Relaxed surfaces of Sr10V6O25 (P-6)

Miller indices refer to the conventional cell with roughly a = 10.1 Å, c = 7.4 Å. A slab's termination, or an adsorbate's site, needn't be the most stable one. Unless it was free, the lattice is the bulk crystal's, which may come from another functional.

A (10-10) slab (50 O, 20 Sr and 12 V atoms), relaxed in r2SCAN with the first 41 atoms held:
82
Lattice="7.4129 0 0 0 10.0913 0 0 0 32.6232" pbc="T T F"
Sr 3.706 3.757 12.155
Sr 1.812 0 12.638
Sr 5.6 0 12.638
O 0 1.758 12.589
O 1.38 4.209 12.835
O 6.033 4.209 12.835
V 3.706 7.172 12.846
O 3.706 1.642 13.333
V 0 3.321 13.298
O 3.706 8.668 13.712
O 3.706 5.829 13.919
O 0 9.254 14.185
O 0 6.394 14.306
O 0 3.293 15.006
V 3.706 1.641 15.062
V 0 7.859 15.183
O 2.375 0.736 15.597
O 5.038 0.736 15.597
Sr 1.837 5.046 15.551
Sr 5.576 5.046 15.551
O 3.706 3.241 15.688
Sr 3.706 8.631 16.133
O 1.38 7.816 16.184
O 6.033 7.816 16.184
Sr 0 1.125 16.439
O 3.706 6.067 17.045
O 0 5.45 17.341
O 1.38 3.112 17.634
O 6.033 3.112 17.634
V 0 3.957 18.171
Sr 3.706 2.749 18.365
O 0 0 18.464
Sr 0 7.775 18.502
V 3.706 6.325 18.744
O 2.375 7.24 19.26
O 5.038 7.24 19.26
O 3.706 4.827 19.607
O 0 4.124 19.878
Sr 0 1.191 20.45
O 2.375 2.115 20.535
O 5.038 2.115 20.535
Sr 0 6.19 7.981
O 3.706 0.543 8.556
O 0 0.414 8.661
O 1.344 7.989 8.789
O 6.069 7.989 8.789
V 0 8.989 9.321
Sr 3.706 8.159 9.572
O 0 4.876 9.693
Sr 0 2.526 10.01
V 3.706 1.223 10.066
O 2.346 2.161 10.54
O 5.067 2.161 10.54
O 0 9.115 11.038
O 3.706 9.901 11.094
Sr 0 6.236 11.728
O 2.365 7.17 11.801
O 5.047 7.17 11.801
Sr 3.706 8.77 20.833
O 0 6.763 21.401
Sr 1.805 5.051 21.488
Sr 5.608 5.051 21.488
V 3.706 2.134 21.568
O 1.384 9.209 21.597
O 6.029 9.209 21.597
O 3.706 6.714 22.027
V 0 8.323 22.088
O 3.706 3.608 22.45
O 3.706 0.762 22.62
O 0 3.946 22.938
O 0 1.23 23.033
V 3.706 6.744 23.771
O 0 8.439 23.79
V 0 2.641 24.008
Sr 1.866 10.035 23.995
Sr 5.547 10.035 23.995
O 2.393 5.794 24.215
O 5.02 5.794 24.215
O 3.706 8.41 24.336
Sr 3.706 3.772 24.828
O 1.493 2.419 24.88
O 5.92 2.419 24.88

A (10-11) slab (50 O, 20 Sr and 12 V atoms), relaxed in r2SCAN with the first 37 atoms held:
82
Lattice="10.0913 0 0 5.0456 11.4598 0 0 0 27.734" pbc="T T F"
V 7.965 4.812 11.586
O 4.642 10.447 11.667
Sr 10.091 1.54 11.91
O 3.403 4.441 11.901
O 7.977 6.474 11.922
O 7.321 0.762 11.971
O 6.469 4.152 12.146
V 6.134 9.814 12.204
O 9.308 3.994 12.28
O 4.309 1.853 12.351
O 10.091 9.59 12.394
Sr 12.407 9.561 12.418
Sr 5.046 6.196 12.896
O 6.979 11.116 12.909
V 3.405 3.123 13.019
O 5.967 8.511 13.309
O 1.805 2.645 13.424
O 10.928 6.326 13.353
Sr 6.506 2.306 13.712
Sr 8.901 8.075 13.679
O 3.287 7.406 14.246
O 9.07 1.61 14.303
O 4.309 3.575 14.381
V 11.816 6.865 14.705
O 12.942 10.52 14.72
Sr 10.091 3.959 14.761
Sr 2.297 0.604 15.156
O 5.883 6.189 15.279
V 8.812 0.314 15.402
O 8.743 6.096 15.357
O 7.321 3.772 15.52
O 10.928 8.111 15.458
O 7.977 9.547 15.545
Sr 5.046 8.541 15.66
O 11.844 5.563 15.81
V 7.278 5.427 15.925
O 5.264 11.116 15.96
O 0.758 1.703 7.676
Sr 9.096 3.188 8.372
O 3.31 2.531 8.646
O 4.844 8.197 8.856
V 1.755 2.063 9.015
O 2.767 6.072 8.995
Sr 4.878 10.608 9.224
O 5.766 1.242 9.715
O 8.673 1.332 9.658
V 3.936 6.994 9.747
Sr 7.107 7.271 9.694
O 10.968 3.344 9.836
O 8.003 4.795 9.837
O 12.434 10.415 9.896
O 1.698 0.7 10.074
Sr 4.909 3.504 10.14
O 5.258 5.96 10.247
V 7.218 0.582 10.282
O 7.02 9.366 10.783
Sr 11.48 5.487 11.124
O 13.317 7.48 11.214
Sr 8.961 11.174 11.162
O 1.766 2.554 16.501
O 7.785 0.818 16.679
Sr 3.695 4.365 16.954
Sr 11.441 9.923 16.973
O 9.643 3.982 17.183
V 7.943 9.547 17.257
Sr 10.105 6.453 17.545
O 4.08 6.793 17.548
O 7.553 5.676 17.6
O 7.761 11.202 17.635
O 13.707 9.524 17.664
O 6.518 8.764 17.815
V 10.935 3.088 17.877
O 9.374 8.885 17.871
Sr 7.527 2.977 17.954
O 5.492 3.996 18.416
V 13.474 8.021 18.535
Sr 5.408 10.973 18.488
O 11.795 7.88 18.62
O 11.867 4.225 18.669
O 10.147 1.877 18.815
Sr 5.82 6.186 19.145
O 4.244 7.996 19.97

A (11-21) slab (75 O, 30 Sr and 18 V atoms), relaxed in r2SCAN with the first 67 atoms held:
123
Lattice="12.5214 0 0 0.3221 12.5172 0 0 0 30.3847" pbc="T T F"
Sr 11.937 2.204 11.92
O 1.193 6.731 11.996
Sr 12.01 8.45 12.027
Sr 2.511 11.823 11.975
O 5.76 1.737 12.311
O 8.479 9.375 12.427
O 1.135 3.998 12.493
O 7.69 5.927 12.571
Sr 3.693 3.461 12.718
O 9.518 1.416 12.82
O 0.322 0.314 12.905
V 1.194 5.523 13.233
V 5.552 0.66 13.634
O 3.293 9.438 13.597
O 7.081 11.94 13.633
O 4.348 12.438 13.633
O 5.727 4.422 13.727
O 5.385 7.224 13.666
V 6.51 5.935 13.804
Sr 9.865 5.546 13.939
V 9.258 9.414 13.933
Sr 5.784 9.704 13.925
O 10.055 10.911 13.925
O 2.711 5.534 13.991
O 0.502 9.509 14.009
O 10.34 8.096 14.146
V 9.654 2.196 14.331
O 12.426 5.764 14.343
O 11.152 3.009 14.373
O 8.451 3.408 14.353
V 2.034 9.605 14.75
Sr 12.206 11.949 14.819
O 5.602 1.457 15.131
O 8.052 9.444 15.171
O 7.361 6.015 15.28
O 9.52 1.074 15.622
O 2.136 11.101 15.562
Sr 12.078 7.703 16.042
O 2.056 8.401 15.961
Sr 6.577 3.583 16.146
Sr 0.301 3.687 16.055
Sr 3.804 6.481 16.092
Sr 8.026 11.89 16.056
Sr 3.555 0.21 16.198
O 5.581 11.008 16.167
O 10.148 6.014 16.482
O 12.545 1.135 16.598
O 5.523 8.275 16.664
O 12.079 10.204 16.742
Sr 8.082 7.738 16.889
O 1.386 5.693 16.991
O 4.711 4.591 17.076
V 5.583 9.8 17.404
O 7.36 1.198 17.768
O 11.148 3.7 17.804
O 8.414 4.198 17.804
V 9.941 4.937 17.805
O 9.774 11.501 17.838
O 10.116 8.699 17.898
V 10.898 10.212 17.976
V 0.803 1.174 18.104
Sr 9.85 1.464 18.096
O 1.6 2.671 18.096
Sr 1.732 9.823 18.11
O 4.568 1.269 18.18
O 7.1 9.811 18.162
O 2.207 12.373 18.317
O 2.231 9.265 7.783
Sr 4.308 7.643 7.987
O 4.176 5.147 8.288
Sr 3.179 11.371 8.309
O 3.23 1.36 8.385
O 5.354 9.846 8.572
V 1.628 8.723 9.322
O 11.473 5.228 9.544
O 2.518 7.246 9.494
V 2.046 1.573 9.627
O 0.892 2.802 9.563
O 12.51 8.543 9.58
O 1.284 0.06 9.72
V 4.891 5.114 9.799
O 8.649 5.416 9.841
Sr 5.197 1.371 9.922
Sr 1.299 5.163 9.905
O 5.592 6.698 9.936
O 5.891 3.738 10.105
V 5.761 10.554 10.094
O 7.158 11.567 10.098
O 4.502 11.677 10.337
V 10.172 5.397 10.579
O 2.283 9.706 10.551
Sr 7.79 7.532 10.82
O 3.644 5.099 10.994
O 3.003 1.746 11.062
O 5.768 9.363 11.32
O 10.229 6.887 11.482
O 10.125 4.117 11.766
Sr 3.643 7.622 11.816
Sr 7.672 3.567 11.883
Sr 8.772 11.859 11.987
O 4.234 10.048 18.353
V 1.538 6.371 18.57
O 3.055 7.038 18.598
O 0.367 7.667 18.642
Sr 3.742 3.669 18.845
V 6.067 1.38 18.954
O 12.112 1.126 19.346
O 9.907 5.847 19.271
O 11.969 10.281 19.318
O 6.038 3 19.625
O 1.374 5.163 19.798
O 6.161 0.219 20.137
O 9.845 3.05 20.073
Sr 12.242 3.427 20.129
Sr 8.133 11.015 20.065
Sr 10.938 8.017 20.155
Sr 7.85 4.31 20.293
O 9.189 0.482 20.654
O 9.949 9.894 21.107
Sr 11.454 11.739 21.181
V 9.574 1.995 21.424
O 11.094 1.791 22.144
O 8.362 2.834 22.224

A (0001) slab (50 O, 20 Sr and 12 V atoms), relaxed in r2SCAN with the first 33 atoms held:
82
Lattice="10.0913 0 0 -5.0456 8.7393 0 0 0 30.2504" pbc="T T F"
O 0 0 13.3
V 6.134 0.293 13.3
O 4.642 1.123 13.3
Sr -1.125 2.025 13.3
V 2.232 3.281 13.3
O 6.798 3.458 13.3
O 3.697 4.158 13.3
O 0.837 4.279 13.3
V 6.771 5.166 13.3
O -1.758 5.875 13.3
Sr 3.855 6.753 13.3
O 0.921 7.325 13.3
Sr -2.73 8.701 13.3
O 6.979 0.83 14.68
O 2.275 2.28 14.68
O 5.883 5.629 14.68
Sr 5.046 2.913 15.138
Sr 0 5.826 15.113
O -0.736 2.867 15.676
O 2.931 6.668 15.676
O -2.195 7.944 15.676
Sr 7.342 0.099 17.007
O 4.025 1.419 17.007
Sr 1.46 2.331 17.007
O 6.85 2.776 17.007
V -1.641 3.402 17.007
O 4.262 4.545 17.007
O 1.423 4.752 17.007
O -1.642 5.131 17.007
V 2.919 5.617 17.007
Sr 6.334 6.309 17.007
O 0.219 7.596 17.007
V -1.279 8.459 17.007
Sr 0 5.826 8.09
O -0.484 3.269 8.161
O 2.456 6.686 8.161
O -1.973 7.524 8.161
O 3.804 1.346 9.326
O 7.024 2.621 9.326
O 4.309 4.772 9.326
V -1.539 3.334 9.507
V 2.928 5.74 9.507
V -1.389 8.405 9.507
Sr 7.277 0.153 9.697
Sr 1.539 2.361 9.697
Sr 6.321 6.226 9.697
O 1.505 4.788 9.842
O -1.651 5.042 9.842
O 0.147 7.649 9.842
O -0.702 2.508 10.736
O 3.224 6.877 10.736
O -2.522 8.093 10.736
Sr 5.046 2.913 11.396
Sr 0 5.826 11.621
O 6.945 0.883 11.905
O 2.338 2.283 11.905
O 5.854 5.573 11.905
O -0.737 2.831 18.306
O 2.962 6.686 18.306
O -2.225 7.962 18.306
Sr 5.046 2.913 18.859
Sr 0 5.826 19.195
O 7.029 0.916 19.282
O 2.325 2.194 19.282
O 5.783 5.629 19.282
O 0 0 20.514
O 4.673 1.05 20.65
O 6.845 3.522 20.65
O 3.619 4.167 20.65
V 6.238 0.325 20.691
Sr -1.105 2.032 20.657
V 2.208 3.175 20.691
O 0.705 3.98 20.68
V 6.691 5.24 20.691
O -1.952 6.139 20.68
Sr 3.838 6.767 20.657
O 1.246 7.36 20.68
Sr -2.734 8.68 20.657
O 6.99 1.029 22.036
O 2.442 2.171 22.036
O 5.705 5.539 22.036
Sr 5.046 2.913 22.286

A (10-12) slab (100 O, 40 Sr and 24 V atoms), relaxed in r2SCAN with the first 87 atoms held:
164
Lattice="10.0913 0 0 0 18.9856 0 0 0 30.9099" pbc="T T F"
O 0 2.894 12.027
Sr 2.316 2.859 12.042
Sr 2.297 12.479 11.988
O 0.837 18.478 11.971
V 8.812 12.129 12.137
O 4.309 15.546 12.133
O 2.275 5.532 12.407
O 0.219 11.335 12.473
O 5.967 1.592 12.579
Sr 5.046 6.294 12.581
Sr 0 15.799 12.611
Sr 8.901 1.065 12.803
O 6.979 4.197 12.973
Sr 6.334 10.15 12.976
O 3.287 0.257 13.145
O 9.355 6.461 13.094
V 2.919 9.513 13.246
O 7.321 15.394 13.279
O 8.449 9.065 13.436
V 1.725 18.59 13.422
O 1.423 8.716 13.584
O 7.896 12.174 13.563
O 4.262 8.525 13.665
O 1.934 14.06 13.845
O 8.743 17.662 13.816
O 5.883 17.774 13.769
V 8.451 7.474 14.111
O 2.931 11 14.061
O 1.752 17.018 14.089
V 7.278 16.855 14.158
O 6.85 6.897 14.355
O 0.837 0.57 14.512
O 2.851 3.089 14.524
Sr 1.46 6.487 14.529
Sr 3.921 15.698 14.649
Sr 5.046 0.92 14.833
O 4.025 5.647 14.885
Sr 0 10.445 14.908
O 7.977 1.915 15.022
O 9.687 14.868 15.001
V 1.088 14.104 15.325
Sr 7.342 4.433 15.4
O 5.883 10.432 15.383
O 5.046 13.834 15.439
V 3.767 4.083 15.549
O 9.355 7.5 15.545
Sr 7.361 13.799 15.454
O 7.321 16.472 15.819
O 5.264 3.289 15.886
Sr 5.046 7.753 16.023
O 0.921 12.532 15.992
Sr 0 17.233 15.993
Sr 3.855 12.005 16.215
Sr 1.288 2.104 16.388
O 1.934 15.137 16.385
O 4.309 17.401 16.507
O 8.333 11.197 16.558
V 7.965 1.467 16.658
O 2.275 7.349 16.691
O 3.403 1.019 16.848
V 6.771 10.544 16.835
O 6.469 0.67 16.996
O 2.851 4.129 16.975
O 9.308 0.48 17.077
O 3.697 9.617 17.228
O 0.837 9.728 17.181
O 6.979 6.014 17.257
O 7.977 2.955 17.473
O 6.798 8.972 17.501
V 3.405 18.414 17.523
V 2.232 8.809 17.571
O 1.805 17.837 17.768
O 5.883 11.51 17.924
O 7.896 14.029 17.937
Sr 6.506 17.427 17.941
Sr 8.966 7.652 18.061
Sr 0 11.86 18.245
Sr 5.046 2.399 18.32
O 9.07 16.587 18.298
O 4.642 6.823 18.413
O 2.931 12.855 18.435
V 6.134 6.058 18.737
O 0.837 2.387 18.795
Sr 2.297 15.373 18.813
O 0 5.789 18.851
Sr 2.316 5.754 18.866
V 8.812 15.023 18.961
O 3.396 0.019 7.676
O 4.889 2.543 8.045
O 7.484 18.042 7.989
Sr 5.11 17.138 8.356
O 5.792 7.457 8.603
V 4.015 1.204 8.714
Sr 7.202 1.523 8.66
Sr 5.272 4.769 9.199
O 5.318 0.335 9.469
O 4.642 14.849 9.536
O 9.558 16.781 9.542
V 8.123 17.651 9.541
Sr 1.293 18.507 9.657
O 8.341 8.147 9.785
Sr 3.784 8.569 9.766
O 2.82 1.529 9.881
O 1.154 4.946 9.984
V 6.784 7.574 9.989
O 3.286 17.148 10.101
O 8.508 0.197 10.214
O 3.719 6.217 10.181
O 6.787 16.855 10.34
O 7.057 3.146 10.397
O 6.828 5.977 10.634
O 1.557 7.679 10.555
V 3.495 15.498 10.639
V 2.092 6.062 10.783
O 2.066 14.618 10.794
O 5.807 8.47 11.134
O 7.916 11.106 11.134
Sr 6.612 14.598 11.212
Sr 9.022 4.75 11.306
Sr 9.862 9.042 11.438
O 4.674 3.866 11.511
O 8.973 13.718 11.495
O 3.054 10.065 11.584
Sr 4.993 18.344 11.673
V 6.17 3.151 11.904
O 0.25 14.227 19.033
O 4.249 18.509 18.966
O 2.243 8.389 19.247
O 6.124 4.452 19.312
Sr 0.016 18.709 19.405
Sr 5.262 9.289 19.474
Sr 8.769 4.044 19.684
O 7.018 7.08 19.739
O 9.248 9.58 19.75
Sr 6.162 13.383 19.66
O 5.922 15.817 19.688
O 3.095 3.514 19.878
O 7.509 18.735 19.879
V 2.903 12.392 20.073
V 1.696 2.659 20.244
O 8.355 12.158 20.186
O 1.423 11.509 20.347
O 5.502 1.588 20.526
O 4.306 11.533 20.464
O 8.386 14.849 20.61
O 1.762 17.013 20.642
O 1.868 1.066 20.933
V 8.359 10.581 20.879
O 2.693 13.844 20.912
V 6.879 0.819 21.095
Sr 1.048 9.349 21.14
O 6.811 10.029 21.159
O 0.641 3.427 21.336
Sr 7.243 16.725 21.432
Sr 3.758 18.629 21.372
O 8.172 1.872 21.548
Sr 0.139 13.431 21.528
O 9.55 18.003 21.785
V 0.903 17.078 22.147
O 9.411 10.653 22.231
O 6.225 18.744 22.289
Sr 0.14 1.227 22.656
O 0.503 15.561 22.75
O 1.813 18.139 23.129

A (21-31) slab (100 O, 40 Sr and 24 V atoms), relaxed in r2SCAN with the first 73 atoms held:
164
Lattice="12.5214 0 0 -4.7106 17.3045 0 0 0 29.115" pbc="T T F"
Sr 8.884 13.101 11.979
V -1.199 7.031 12.141
O 2.695 4.962 12.235
O 10.132 2.433 12.433
Sr 4.704 11.924 12.364
Sr 2.979 2.385 12.458
V 11.649 1.698 12.623
O 0.418 2.832 12.561
O 5.482 3.802 12.554
O -2.693 10.778 12.67
Sr 0.512 13.46 12.748
Sr 9.04 4.709 12.789
V 6.334 2.359 12.869
O 9.824 7.287 12.914
O 4.469 16.756 12.872
Sr 1.878 9.149 12.997
Sr 8.154 9.089 13.121
O 0.041 10.91 13.15
V -2.034 16.392 13.139
O 5.153 1.167 13.188
V 3.264 15.554 13.172
O -0.502 15.652 13.243
O 0.003 7.374 13.304
O -3.293 15.236 13.284
O 4.042 14.091 13.534
Sr 6.738 15.623 13.454
O 3.744 10.313 13.722
O 7.068 13.134 13.734
Sr 4.762 5.811 13.789
V -1.486 11.108 13.862
Sr 0.766 4.985 13.98
O 11.651 0.826 14.116
O 7.458 2.568 14.148
O -1.536 12.762 14.233
O 2.575 0.267 14.366
O 7.32 5.737 14.366
O 2.728 7.039 14.448
O 2.466 15.943 14.617
O 10.787 5.093 14.675
O 7.069 10.524 14.808
O 2.504 3.262 14.862
Sr 9.206 0.953 14.996
V 6.934 12.187 15.158
O -1.693 10.118 15.252
O 5.744 7.589 15.45
Sr 0.315 17.081 15.381
Sr -1.41 7.541 15.476
V 7.261 6.855 15.641
O 8.55 7.988 15.579
O 1.094 8.959 15.571
O 5.44 15.935 15.687
Sr 0.834 1.312 15.765
Sr 4.651 9.865 15.806
O 4.791 4.607 15.889
V 1.945 7.515 15.886
O 5.435 12.443 15.931
Sr -2.511 14.305 16.014
Sr 3.765 14.245 16.138
V 3.586 3.406 16.189
V 10.809 4.244 16.156
O 0.764 6.324 16.205
O -4.348 16.066 16.167
O 9.55 3.088 16.301
O -0.18 3.504 16.26
O 8.136 12.53 16.321
Sr 7.06 3.475 16.471
O 4.364 1.943 16.551
O -0.644 15.469 16.739
O 7.39 0.986 16.751
Sr 0.373 10.967 16.806
V 6.647 16.264 16.88
Sr 8.898 10.142 16.997
O 7.262 5.982 17.133
O 4.031 2.804 7.889
Sr 8.799 12.814 8.27
O 6.63 14.012 8.295
O 6.481 9.94 8.451
Sr 5.152 11.97 8.467
O -1.266 12.648 8.495
O 2.72 12.275 8.573
O 3.373 0.181 8.812
V 3.315 1.871 9.046
O 9.194 10.349 9.123
O 4.901 16.043 9.399
O 1.632 2.177 9.524
O 1.954 5.72 9.688
V 7.605 10.224 9.706
V -1.171 13.794 9.724
O -2.749 14.517 9.679
Sr 2.687 14.508 9.722
V 5.952 14.754 9.738
O 0.204 14.804 9.781
Sr -3.609 16.981 9.878
Sr 6.063 3.8 10.001
Sr 4.987 8.325 10.017
O 1.229 10.228 9.971
V 2.481 11.322 9.988
O 4.047 10.574 10.225
O 7.308 11.837 10.231
Sr 0.358 4.079 10.291
O 4.714 5.887 10.328
O 4.881 13.533 10.308
Sr -1.139 10.381 10.399
O 4.295 2.131 10.462
Sr 9.098 1.514 10.594
O 8.341 3.789 10.565
O -1.035 8.069 10.83
V 3.067 6.009 10.894
O 7.173 9.087 10.936
O 7.168 15.06 10.896
Sr 0.346 17.125 11.044
O -1.232 12.851 11.171
O 11.763 0.688 11.267
O 2.287 12.448 11.265
O 6.897 1.611 11.407
O 3.084 7.653 11.376
O -2.09 17.262 11.665
O -1.058 5.359 11.754
O 2.125 15.399 11.863
O 11.26 0.635 17.201
O 3.098 7.664 17.163
O 10.67 5.459 17.346
O 2.836 10.819 17.503
O 2.801 3.821 17.65
O 6.372 10.267 17.747
O -1.663 11.869 17.692
O 2.471 15.617 17.672
Sr 4.973 6.13 17.976
O -1.777 8.336 18.01
O 6.424 15.168 18.136
V 2.523 17.268 18.162
O 5.674 3.843 18.426
Sr 0.52 4.829 18.416
Sr 6.428 12.773 18.429
O 3.999 13.074 18.573
Sr 0.244 15.07 18.688
V 2.773 11.961 18.796
O 1.18 12.657 18.753
O -2.419 14.244 18.795
O 5.657 0.136 18.919
Sr 10.176 2.108 18.915
Sr 8.907 6.23 18.932
O 0.474 9.774 18.861
V -2.413 12.608 19.049
O 8.571 11.828 19.105
O 8.467 0.271 19.212
Sr 4.35 2.072 19.17
O 8.312 3.785 19.238
O 8.028 8.65 19.225
Sr 2.709 8.773 19.23
V 6.431 9.36 19.206
O 5.089 8.285 19.251
V -0.638 8.508 19.273
O -0.585 3.33 19.539
O 0.417 7.211 19.522
V 6.707 4.062 19.821
O 6.63 5.734 20.096
O 2.778 11.046 20.253
O 6.486 10.443 20.489
O -1.757 12.158 20.596
O -1.345 9.123 20.721
Sr 0.348 11.216 20.741
O 5.948 3.016 20.891
Sr 8.953 10.255 20.878

A (22-41) slab (125 O, 50 Sr and 30 V atoms), relaxed in r2SCAN with the first 109 atoms held:
205
Lattice="17.4786 0 0 8.7393 15.6608 0 0 0 30.1564" pbc="T T F"
O 7.944 9.242 11.996
O 9.862 3.896 12.069
O 5.131 7.804 12.091
V 20.881 7.804 12.092
O 15.408 9.217 12.072
V 12.02 11.69 12.176
Sr 8.701 11.663 12.255
O 18.309 13.093 12.338
V 8.459 7.687 12.434
O 17.479 3.766 12.451
O 20.345 6.252 12.519
Sr 23.788 15.503 12.477
Sr 11.07 15.448 12.639
O 13.491 15.46 12.604
O 10.158 7.604 12.678
O 11.019 12.983 12.661
O 14.368 2.19 12.799
O 13.284 7.528 12.903
Sr 5.826 5.482 13.035
Sr 11.652 5.506 13.043
O 20.255 15.337 12.965
O 4.279 3.497 13.243
O 23.353 11.35 13.175
O 7.325 3.469 13.323
O 20.345 8.773 13.377
Sr 17.578 15.178 13.431
V 9.032 3.416 13.481
O 7.944 13.74 13.527
O 12.897 11.218 13.563
O 15.408 13.714 13.603
O 14.368 4.803 13.688
Sr 15.492 11.168 13.712
O 9.57 1.837 13.837
Sr 19.503 11.146 13.774
O 7.596 7.205 13.852
V 14.357 14.978 14.021
O 12.198 3.202 14.11
V 13.905 3.211 14.084
O 2.28 1.727 14.16
Sr 11.652 9.045 14.247
Sr 5.826 9.068 14.255
O 16.683 0.599 14.385
O 6.668 0.573 14.461
O 9.862 10.914 14.457
V 20.881 14.821 14.48
O 22.609 14.822 14.479
V 3.281 3.047 14.564
Sr 17.441 3.02 14.643
O 9.57 4.45 14.726
O 17.479 10.784 14.839
V 8.459 14.705 14.823
Sr 15.048 6.86 14.865
O 20.345 13.27 14.908
O 19.759 4.34 15.049
O 4.752 6.817 14.993
Sr 19.81 6.805 15.028
O 10.158 14.622 15.067
O 14.368 9.208 15.187
O 13.284 14.545 15.292
O 11.515 6.694 15.354
Sr 11.652 12.523 15.431
Sr 23.305 12.5 15.423
O 14.614 2.707 15.563
O 21.758 10.514 15.632
O 7.325 10.487 15.712
O 11.606 0.129 15.765
Sr 8.839 6.535 15.819
O 16.683 5.096 15.915
V 9.032 10.433 15.87
O 4.158 2.575 15.951
O 6.668 5.071 15.991
Sr 6.753 2.524 16.1
O 14.368 11.821 16.076
Sr 10.764 2.503 16.163
O 9.57 8.855 16.225
O 25.075 14.222 16.241
V 5.617 6.335 16.409
O 19.759 8.745 16.548
O 12.198 10.219 16.498
V 13.905 10.228 16.472
Sr 2.913 0.402 16.636
Sr 14.566 0.425 16.644
O 18.602 2.271 16.845
O 6.668 7.591 16.849
O 16.683 7.617 16.773
V 12.142 6.178 16.869
O 13.87 6.179 16.867
Sr 17.441 10.038 17.032
V 20.759 10.065 16.953
O 9.57 11.467 17.114
O 8.739 2.141 17.228
V 17.198 6.062 17.211
O 11.606 4.627 17.296
Sr 15.048 13.878 17.253
O 19.759 11.357 17.438
Sr 19.81 13.822 17.416
O 22.23 13.834 17.381
O 18.897 5.978 17.455
O 5.629 0.565 17.575
O 4.545 5.902 17.68
O 11.515 13.711 17.742
Sr 2.913 3.88 17.82
Sr 14.566 3.857 17.812
O 13.018 1.871 18.02
O 14.614 9.725 17.951
O 16.064 1.844 18.1
O 11.606 7.147 18.154
Sr 8.839 13.553 18.208
V 17.772 1.79 18.258
O 3.444 1.066 8.034
Sr 5.963 1.639 7.994
O 6.051 3.978 8.155
O 13.227 4.823 8.644
O 16.387 15.389 8.816
O 5.531 6.583 9.037
V 5.294 4.911 9.374
O 10.993 3.302 9.476
O 3.675 4.535 9.639
V 3.418 0.674 9.665
O 18.839 12.472 9.697
V 12.05 4.619 9.758
O 7.895 2.186 9.872
Sr 20.279 10.521 9.87
O 5.121 0.88 10.02
Sr 8.723 4.495 9.962
V 8.374 0.565 10.079
O 10.968 5.994 10.059
Sr 6.371 8.387 10.137
O 11.894 14.718 10.051
O 13.665 8.141 10.22
O 10.081 0.348 10.42
O 22.89 10.77 10.381
Sr 11.354 8.287 10.498
Sr 14.425 14.129 10.613
O 20.072 8.311 10.66
O 2.46 1.565 10.83
O 6.166 4.477 10.834
O 16.157 12.278 10.782
Sr 20.181 14.104 10.885
O 13.101 12.112 11.001
V 17.776 12.109 11.024
O 8.006 6.737 11.115
O 12.822 4.197 11.287
O 22.971 13.496 11.27
O 18.276 10.483 11.422
O 7.548 0.066 11.513
Sr 2.204 3.869 11.492
Sr 15.391 4.284 11.454
O 15.726 6.684 11.563
Sr 17.602 8.233 11.58
Sr 11.445 2.124 11.736
V 14.456 7.881 11.661
O 10.91 10.416 11.67
V 22.628 11.86 11.688
O 20.93 11.835 11.806
Sr 5.957 2.056 11.897
O 24.189 12.087 18.1
Sr 6.809 9.593 18.318
O 5.693 3.167 18.379
O 21.615 9.56 18.366
O 16.602 12.053 18.447
O 16.397 5.505 18.614
Sr 10.641 9.524 18.553
O 0.863 0.223 18.662
O 10.866 0.188 18.731
Sr 20.261 7.451 18.789
V 23.124 13.243 18.763
V 5.238 1.652 18.864
O 3.509 1.675 19
Sr 14.855 7.34 19.067
O 18.677 9.288 19.127
O 13.889 13.036 19.197
O 16.552 14.667 19.172
Sr 8.731 1.368 19.292
V 11.949 1.384 19.316
O 18.462 2.967 19.304
O 8.658 9.018 19.333
V 12.152 13.211 19.282
O 24.173 14.499 19.312
O 13.438 5.406 19.45
O 11.522 11.734 19.72
V 17.152 13.136 19.668
O 10.844 2.66 19.759
Sr 11.113 5.03 19.78
O 18.828 13.064 19.757
O 22.092 12.542 19.883
Sr 14.98 10.906 20.021
Sr 20.147 11.08 20.109
O 6.088 1.191 20.306
O 16.236 8.895 20.44
O 14.827 3.36 20.54
O 12.005 14.402 20.524
O 12.841 0.809 20.594
O 18.586 7.092 20.639
V 17.975 8.693 20.602
Sr 15.277 0.979 20.665
Sr 1.876 0.959 20.798
Sr 14.57 14.618 20.918
Sr 17.083 4.192 20.963
V 13.966 4.807 20.989
O 16.239 12.755 21.073
O 17.342 1.805 21.496
O 15.161 5.885 21.495
O 18.733 9.713 21.691
O 12.509 4.719 21.814
